Relaxed surfaces of HfTa5C6 (C2/m)

Miller indices refer to the conventional cell with roughly a = 5.5 Å, b = 9.6 Å, c = 5.5 Å, beta = 109.6°. A slab's termination, or an adsorbate's site, needn't be the most stable one. Unless it was free, the lattice is the bulk crystal's, which may come from another functional.

A (111) slab (18 C, 3 Hf and 15 Ta atoms), relaxed in r2SCAN with the first 12 atoms held:
36
Lattice="5.4956 0 0 1.8318 8.1929 0 0 0 23.0601" pbc="T T F"
Hf 0 0 10.518
C 4.57 2.063 10.51
Ta 3.664 4.096 10.518
C 2.757 6.13 10.526
C 1.85 0.832 11.536
Ta 0.91 2.865 11.524
C 5.505 4.916 11.497
Ta 4.581 6.965 11.521
Ta 3.67 1.642 12.523
C 2.73 3.675 12.51
Ta 1.831 5.735 12.525
C 6.402 7.784 12.55
C 3.771 1.619 7.54
C 1.898 5.831 7.527
Hf 2.825 3.721 7.578
Ta 6.539 7.84 7.705
C 0.893 0.399 8.476
C 4.546 4.494 8.496
Ta 5.419 2.448 8.664
Ta 3.595 6.497 8.661
Ta 2.686 1.212 9.443
Ta 6.356 5.291 9.418
C 1.84 3.281 9.473
C 5.5 7.377 9.455
Ta 1.012 0.447 13.612
C 5.494 2.438 13.589
Hf 4.638 4.535 13.6
C 3.646 6.563 13.58
Ta 1.925 3.297 14.394
Ta 5.564 7.426 14.399
C 2.777 1.241 14.548
C 6.488 5.361 14.537
Ta 4.466 1.987 15.342
Ta 2.649 6.107 15.35
C 7.252 8.156 15.539
C 3.543 4.047 15.585

A (111) slab (18 C, 3 Hf and 15 Ta atoms), relaxed in r2SCAN with the first 20 atoms held:
36
Lattice="5.4956 0 0 1.8318 8.1929 0 0 0 23.0601" pbc="T T F"
C 3.771 1.619 6.29
Hf 2.825 3.721 6.328
C 1.898 5.831 6.277
Ta 6.539 7.84 6.455
C 0.893 0.399 7.226
C 4.546 4.494 7.246
Ta 5.419 2.448 7.414
Ta 3.595 6.497 7.411
Ta 2.686 1.212 8.193
C 1.84 3.281 8.223
Ta 6.356 5.291 8.168
C 5.5 7.377 8.205
Hf 0 0 9.268
C 4.57 2.063 9.26
Ta 3.664 4.096 9.268
C 2.757 6.13 9.276
C 5.505 4.916 10.247
C 1.85 0.832 10.286
Ta 0.91 2.865 10.274
Ta 4.581 6.965 10.271
Ta 3.68 1.666 11.158
Ta 1.85 5.725 11.153
C 2.751 3.685 11.265
C 6.417 7.788 11.29
Ta 1.036 0.456 12.349
C 5.501 2.44 12.313
Hf 4.658 4.545 12.341
C 3.655 6.569 12.304
Ta 1.946 3.307 13.127
Ta 5.59 7.437 13.119
C 2.799 1.25 13.248
C 6.506 5.37 13.238
Ta 4.485 1.991 14.049
Ta 2.66 6.116 14.055
C 3.554 4.056 14.307
C 7.27 8.163 14.257

A (111) slab (18 C, 3 Hf and 15 Ta atoms), relaxed in r2SCAN with the first 20 atoms held:
36
Lattice="5.4956 0 0 1.8318 8.1929 0 0 0 23.0601" pbc="T T F"
C 3.543 4.047 6.225
C 7.252 8.156 6.271
Ta 4.466 1.987 6.468
Ta 2.649 6.107 6.46
C 2.777 1.241 7.262
C 6.488 5.361 7.273
Ta 1.925 3.297 7.416
Ta 5.564 7.426 7.411
Ta 1.012 0.447 8.198
C 5.494 2.438 8.221
Hf 4.638 4.535 8.21
C 3.646 6.563 8.23
Ta 3.67 1.642 9.287
C 2.73 3.675 9.3
Ta 1.831 5.735 9.285
C 6.402 7.784 9.26
C 1.85 0.832 10.274
Ta 0.91 2.865 10.286
C 5.505 4.916 10.313
Ta 4.581 6.965 10.289
Ta 3.622 4.082 11.209
Hf 7.312 8.181 11.179
C 4.558 2.062 11.294
C 2.743 6.119 11.297
Ta 2.659 1.199 12.348
C 1.824 3.275 12.32
C 5.492 7.372 12.326
Ta 6.326 5.277 12.382
Ta 5.4 2.433 13.12
Ta 3.574 6.494 13.13
C 0.873 0.39 13.28
C 4.526 4.484 13.277
Ta 6.522 7.835 14.057
C 3.756 1.61 14.249
Hf 2.813 3.712 14.201
C 1.883 5.824 14.26

A (111) slab with F added as an adsorbate (18 C, 1 F, 3 Hf and 15 Ta atoms), relaxed in r2SCAN with the first 20 atoms held:
37
Lattice="5.4956 0 0 1.8318 8.1929 0 0 0 23.0601" pbc="T T F"
C 3.543 4.047 6.225
C 7.252 8.156 6.271
Ta 4.466 1.987 6.468
Ta 2.649 6.107 6.46
C 2.777 1.241 7.262
C 6.488 5.361 7.273
Ta 1.925 3.297 7.416
Ta 5.564 7.426 7.411
Ta 1.012 0.447 8.198
C 5.494 2.438 8.221
Hf 4.638 4.535 8.21
C 3.646 6.563 8.23
Ta 3.67 1.642 9.287
C 2.73 3.675 9.3
Ta 1.831 5.735 9.285
C 6.402 7.784 9.26
C 1.85 0.832 10.274
Ta 0.91 2.865 10.286
C 5.505 4.916 10.313
Ta 4.581 6.965 10.289
Hf 5.488 0.013 11.187
Ta 3.643 4.062 11.204
C 4.567 2.065 11.3
C 2.754 6.118 11.291
Ta 2.708 1.196 12.332
C 1.818 3.267 12.32
C 5.502 7.377 12.326
Ta 6.342 5.303 12.352
Ta 3.59 6.455 13.124
Ta 5.395 2.49 13.219
C 0.89 0.38 13.274
C 4.538 4.491 13.282
Ta 6.543 7.835 14.057
C 3.753 1.587 14.205
Hf 2.707 3.675 14.242
C 1.89 5.834 14.216
F 0.968 2.89 15.112

A (111) slab with F added as an adsorbate (18 C, 1 F, 3 Hf and 15 Ta atoms), relaxed in r2SCAN with the first 20 atoms held:
37
Lattice="5.4956 0 0 1.8318 8.1929 0 0 0 23.0601" pbc="T T F"
C 3.543 4.047 6.225
C 7.252 8.156 6.271
Ta 4.466 1.987 6.468
Ta 2.649 6.107 6.46
C 2.777 1.241 7.262
C 6.488 5.361 7.273
Ta 1.925 3.297 7.416
Ta 5.564 7.426 7.411
Ta 1.012 0.447 8.198
C 5.494 2.438 8.221
Hf 4.638 4.535 8.21
C 3.646 6.563 8.23
Ta 3.67 1.642 9.287
C 2.73 3.675 9.3
Ta 1.831 5.735 9.285
C 6.402 7.784 9.26
C 1.85 0.832 10.274
Ta 0.91 2.865 10.286
C 5.505 4.916 10.313
Ta 4.581 6.965 10.289
Ta 3.6 4.074 11.233
Hf 7.318 8.176 11.181
C 4.561 2.065 11.296
C 2.75 6.118 11.296
C 1.82 3.269 12.348
C 5.503 7.374 12.322
Ta 2.661 1.241 12.375
Ta 6.366 5.247 12.41
Ta 5.396 2.449 13.125
Ta 3.597 6.467 13.132
C 0.88 0.388 13.277
C 4.544 4.486 13.307
Ta 6.533 7.837 14.059
C 3.774 1.579 14.182
C 1.89 5.855 14.192
Hf 2.831 3.709 14.41
F 2.669 3.648 16.315
